Relaxed surfaces of B2RhIr11Sn2Sc2 (P4/mmm)

Miller indices refer to the conventional cell with roughly a = 5.7 Å, c = 16.1 Å. A slab's termination, or an adsorbate's site, needn't be the most stable one. Unless it was free, the lattice is the bulk crystal's, which may come from another functional.

A (001) slab (4 B, 22 Ir, 2 Rh, 4 Sc and 4 Sn atoms), relaxed in r2SCAN with the first 14 atoms held:
36
Lattice="5.6828 0 0 0 5.6828 0 0 0 30.9776" pbc="T T F"
B 0 0 13.454
Ir 1.469 1.469 13.454
Ir 4.214 1.469 13.454
Ir 1.469 4.214 13.454
Ir 4.214 4.214 13.454
Sc 2.841 0 15.441
Sc 0 2.841 15.441
Ir 2.841 2.841 15.376
Ir 0 0 15.533
B 2.841 2.841 17.416
Ir 1.375 1.375 17.45
Ir 4.307 1.375 17.45
Ir 1.375 4.307 17.45
Ir 4.307 4.307 17.45
Sn 2.841 0 7.582
Ir 0 0 7.764
B 2.841 2.841 9.365
Ir 1.357 1.407 9.477
Ir 4.326 1.407 9.477
Ir 1.357 4.276 9.477
Ir 4.326 4.276 9.477
Ir 0 0 11.405
Sc 2.841 0 11.43
Sc 0 2.841 11.495
Ir 2.841 2.841 11.487
Ir 0 0 19.462
Sn 2.841 0 19.455
Sn 0 2.841 19.484
Rh 2.841 2.841 19.479
Ir 1.459 1.442 21.439
Ir 4.224 1.442 21.439
Ir 1.459 4.241 21.439
Ir 4.224 4.241 21.439
B 0 0 21.669
Rh 2.841 2.841 23.164
Sn 0 2.841 23.326

A (001) slab (4 B, 22 Ir, 2 Rh, 4 Sc and 4 Sn atoms), relaxed in r2SCAN with the first 18 atoms held:
36
Lattice="5.6828 0 0 0 5.6828 0 0 0 29.0126" pbc="T T F"
Ir 0 0 11.445
Sc 2.841 0 11.537
Sc 0 2.841 11.537
Ir 2.841 2.841 11.602
B 0 0 13.524
Ir 1.469 1.469 13.524
Ir 4.214 1.469 13.524
Ir 1.469 4.214 13.524
Ir 4.214 4.214 13.524
Ir 2.841 2.841 15.446
Sc 2.841 0 15.511
Sc 0 2.841 15.511
Ir 0 0 15.603
Ir 1.375 1.375 17.52
Ir 4.307 1.375 17.52
B 2.841 2.841 17.486
Ir 1.375 4.307 17.52
Ir 4.307 4.307 17.52
Sn 2.841 0 7.517
Sn 0 2.841 7.517
Rh 2.841 2.841 7.493
Ir 0 0 7.644
Ir 1.375 1.375 9.535
Ir 4.307 1.375 9.535
B 2.841 2.841 9.538
Ir 1.375 4.307 9.535
Ir 4.307 4.307 9.535
Ir 0 0 19.501
Sn 2.841 0 19.549
Sn 0 2.841 19.549
Rh 2.841 2.841 19.538
Ir 1.469 1.469 21.423
Ir 4.213 1.469 21.423
Ir 1.469 4.213 21.423
Ir 4.213 4.213 21.423
B 0 0 21.728

A (102) slab (12 B, 66 Ir, 6 Rh, 12 Sc and 12 Sn atoms), relaxed in r2SCAN:
108
Lattice="5.6828 0 0 0 19.6893 0 0 0 26.6022" pbc="T T F"
Sn 2.841 11.515 7.249
Sn 0 16.355 7.247
Sc 0 6.59 7.426
Sc 2.841 1.62 7.463
Ir 0 11.401 7.547
Ir 0 1.515 7.597
Ir 1.53 4.159 7.582
Ir 4.153 4.159 7.582
Ir 2.841 6.414 7.567
Ir 1.323 9.11 7.605
Ir 4.36 9.11 7.605
Ir 1.52 14.022 7.583
Ir 4.163 14.022 7.583
Rh 2.841 16.368 7.552
Ir 1.297 18.911 7.594
Ir 4.386 18.911 7.594
B 0 3.287 8.642
B 2.841 8.177 8.597
B 0 13.132 8.617
B 2.841 18.086 8.666
Sc 2.841 4.913 9.846
Ir 1.365 7.329 9.824
Ir 4.318 7.329 9.824
Ir 1.477 12.273 9.845
Ir 4.205 12.273 9.845
Sc 0 0.014 9.864
Ir 2.841 0.081 9.864
Ir 1.477 2.432 9.865
Ir 4.206 2.432 9.865
Ir 0 4.992 9.865
Sn 0 9.871 9.859
Rh 2.841 9.879 9.901
Ir 0 14.838 9.851
Sn 2.841 14.802 9.858
Ir 1.362 17.209 9.871
Ir 4.321 17.209 9.871
Ir 1.471 0.852 12.098
Ir 4.212 0.852 12.098
Ir 2.841 3.209 12.088
Sc 0 3.267 12.135
Ir 1.373 5.766 12.092
Ir 4.31 5.766 12.092
Ir 0 8.177 12.061
Sn 2.841 8.189 12.122
Ir 1.458 10.714 12.117
Ir 4.225 10.714 12.117
Sn 0 13.145 12.13
Rh 2.841 13.113 12.087
Ir 1.375 15.63 12.102
Ir 4.307 15.63 12.102
Ir 0 17.994 12.092
Sc 2.841 18.067 12.145
B 0 0.003 13.301
B 2.841 4.878 13.266
B 0 9.848 13.301
B 2.841 14.818 13.336
Sc 2.841 1.629 14.457
Ir 0 1.702 14.51
Ir 1.375 4.066 14.5
Ir 4.307 4.066 14.5
Sn 0 6.551 14.472
Rh 2.841 6.583 14.515
Ir 1.458 8.982 14.485
Ir 4.225 8.982 14.485
Ir 0 11.519 14.541
Sn 2.841 11.507 14.48
Ir 1.373 13.93 14.51
Ir 4.31 13.93 14.51
Sc 0 16.429 14.467
Ir 2.841 16.487 14.514
Ir 1.471 18.844 14.504
Ir 4.212 18.844 14.504
Ir 1.362 2.487 16.732
Ir 4.321 2.487 16.732
Sn 2.841 4.894 16.744
Sn 0 9.825 16.743
Rh 2.841 9.817 16.701
Ir 0 14.704 16.737
Ir 1.477 17.264 16.737
Ir 4.206 17.264 16.737
Ir 2.841 19.615 16.738
Sc 0 19.682 16.739
Ir 0 4.858 16.751
Ir 1.477 7.422 16.757
Ir 4.205 7.422 16.757
Ir 1.365 12.367 16.778
Ir 4.318 12.367 16.778
Sc 2.841 14.783 16.756
B 2.841 1.61 17.936
B 0 6.564 17.985
B 2.841 11.519 18.005
B 0 16.409 17.96
Ir 1.297 0.785 19.009
Ir 4.386 0.785 19.009
Ir 1.52 5.674 19.02
Ir 4.163 5.674 19.02
Ir 1.323 10.586 18.997
Ir 4.36 10.586 18.997
Ir 2.841 13.282 19.036
Ir 1.53 15.537 19.02
Ir 4.153 15.537 19.02
Ir 0 18.181 19.005
Rh 2.841 3.328 19.05
Ir 0 8.295 19.055
Sc 2.841 18.076 19.139
Sc 0 13.106 19.176
Sn 0 3.341 19.355
Sn 2.841 8.181 19.353

A (103) slab (12 B, 66 Ir, 6 Rh, 12 Sc and 12 Sn atoms), relaxed in r2SCAN with the first 40 atoms held:
108
Lattice="5.6828 0 0 0 23.4337 0 0 0 27.6142" pbc="T T F"
Sc 2.841 6.879 11.848
Rh 2.841 18.58 11.832
Ir 0 6.942 11.915
Sn 0 18.628 11.883
Ir 1.375 21.072 12.338
Ir 4.307 21.072 12.338
Ir 1.375 9.258 12.366
Ir 4.307 9.258 12.366
B 0 15.165 12.352
Sn 0 11.702 12.821
Ir 0 23.388 12.789
Sc 2.841 0.018 12.856
Rh 2.841 11.75 12.872
Ir 1.469 2.45 13.294
Ir 4.214 2.45 13.294
Ir 1.462 14.101 13.355
Ir 4.221 14.101 13.355
B 2.841 20.029 13.368
Sc 0 4.811 13.798
Ir 2.841 4.767 13.75
Sn 2.841 16.561 13.833
Ir 0 16.587 13.86
B 0 1.381 14.302
Ir 1.375 7.257 14.254
Ir 4.307 7.257 14.254
Ir 1.375 18.939 14.349
Ir 4.307 18.939 14.349
Ir 0 9.609 14.743
Sn 2.841 9.634 14.77
Sc 0 21.384 14.805
Ir 2.841 21.429 14.853
B 2.841 6.167 15.235
Ir 1.462 12.094 15.248
Ir 4.221 12.094 15.248
Ir 1.469 0.312 15.309
Ir 4.214 0.312 15.309
Sc 2.841 2.744 15.747
Rh 2.841 14.446 15.731
Ir 0 2.807 15.814
Sn 0 14.494 15.782
Ir 1.465 20.53 7.742
Ir 4.218 20.53 7.742
Sn 0 22.871 7.73
Rh 2.841 22.789 7.993
B 0 19.173 8.276
Ir 1.313 1.776 8.558
Ir 4.37 1.776 8.558
Sc 2.841 4.156 8.899
Ir 0 4.001 9.006
Sn 0 15.904 8.963
Rh 2.841 16 9.094
B 2.841 0.739 9.475
Ir 1.521 6.597 9.509
Ir 4.162 6.597 9.509
Ir 1.435 18.254 9.456
Ir 4.248 18.254 9.456
Sc 0 8.969 9.848
Ir 2.841 8.809 9.933
Ir 0 20.681 9.998
Sn 2.841 20.669 10.023
B 0 5.522 10.377
Ir 1.36 23.045 10.449
Ir 4.323 23.045 10.449
Ir 1.304 11.419 10.489
Ir 4.379 11.419 10.489
Sn 2.841 13.713 10.629
Ir 0 13.788 10.775
Sc 0 2.071 10.931
Ir 2.841 2.156 10.961
B 2.841 10.318 11.286
Ir 1.474 4.443 11.413
Ir 4.209 4.443 11.413
Ir 1.47 16.248 11.374
Ir 4.213 16.248 11.374
Ir 1.365 5.121 16.234
Ir 4.318 5.121 16.234
Ir 1.369 16.942 16.249
Ir 4.314 16.942 16.249
B 0 11.019 16.301
Ir 0 19.231 16.672
Sc 2.841 19.316 16.725
Rh 2.841 7.56 16.83
Sn 0 7.714 17.062
Ir 1.539 9.966 17.147
Ir 4.144 9.966 17.147
Ir 1.478 21.758 17.176
Ir 4.205 21.758 17.176
B 2.841 15.884 17.315
Sc 0 0.697 17.652
Ir 2.841 0.669 17.661
Ir 0 12.506 17.694
Sn 2.841 12.384 17.935
Ir 1.327 14.772 18.122
Ir 4.356 14.772 18.122
Ir 1.385 3.132 18.151
Ir 4.298 3.132 18.151
B 0 20.645 18.181
Ir 0 5.376 18.484
Sn 2.841 5.468 18.647
Ir 2.841 17.4 18.668
Sc 0 17.214 18.763
Ir 1.533 19.622 19.086
Ir 4.15 19.622 19.086
B 2.841 2.118 19.231
Ir 0 22.161 19.554
Sc 2.841 22.073 19.687
Ir 1.318 0.931 19.995
Ir 4.365 0.931 19.995

A (101) slab (8 B, 44 Ir, 4 Rh, 8 Sc and 8 Sn atoms), relaxed in r2SCAN with the first 27 atoms held:
72
Lattice="5.6828 0 0 0 17.0524 0 0 0 25.654" pbc="T T F"
Ir 1.462 14.671 10.853
Ir 4.221 14.671 10.853
Ir 0 3.725 11.46
Sc 2.841 3.812 11.491
Sn 0 12.293 11.475
Rh 2.841 12.359 11.498
Ir 1.375 1.459 12.118
Ir 4.307 1.459 12.118
B 0 5.685 12.153
Ir 1.375 9.912 12.188
Ir 4.307 9.912 12.188
Ir 0 7.646 12.846
Sc 2.841 7.559 12.815
Sn 0 16.13 12.831
Rh 2.841 16.064 12.808
B 2.841 1.003 13.512
Ir 1.469 5.196 13.538
Ir 4.214 5.196 13.538
Ir 1.462 13.752 13.454
Ir 4.221 13.752 13.454
Ir 0 11.311 14.142
Sc 0 2.865 14.17
Ir 2.841 2.926 14.192
Sn 2.841 11.346 14.154
Ir 1.375 8.995 14.782
Ir 4.307 8.995 14.782
B 0 13.265 14.832
Sn 0 0.772 7.457
Rh 2.841 0.957 7.64
B 2.841 2.954 8.133
Ir 1.533 15.665 8.214
Ir 4.15 15.665 8.214
Ir 1.427 7.001 8.334
Ir 4.256 7.001 8.334
Sn 2.841 13.183 8.571
Sc 0 4.726 8.864
Ir 2.841 4.818 8.874
Ir 0 13.166 8.883
B 0 15.132 9.439
Ir 1.364 2.403 9.484
Ir 4.318 2.403 9.484
Ir 1.334 10.963 9.501
Ir 4.349 10.963 9.501
Ir 2.841 8.43 10.086
Sc 0 8.552 10.114
Sn 2.841 0.042 10.194
Ir 0 0.066 10.174
Ir 1.472 6.171 10.808
Ir 4.211 6.171 10.808
B 2.841 10.358 10.752
Ir 1.371 0.488 14.827
Ir 4.311 0.488 14.827
Ir 2.841 6.531 15.481
Sc 0 6.603 15.469
Ir 0 15.236 15.499
Sn 2.841 14.916 15.749
Ir 1.476 12.611 16.14
Ir 4.207 12.611 16.14
Ir 1.459 4.245 16.156
Ir 4.223 4.245 16.156
B 2.841 8.479 16.183
Ir 0 1.84 16.807
Sc 2.841 1.926 16.794
Rh 2.841 10.418 16.82
Sn 0 10.45 17.103
Ir 1.432 16.701 17.26
Ir 4.251 16.701 17.26
Ir 1.307 7.976 17.452
Ir 4.376 7.976 17.452
B 0 3.725 17.557
Ir 0 5.745 17.982
Sc 2.841 5.759 18.079
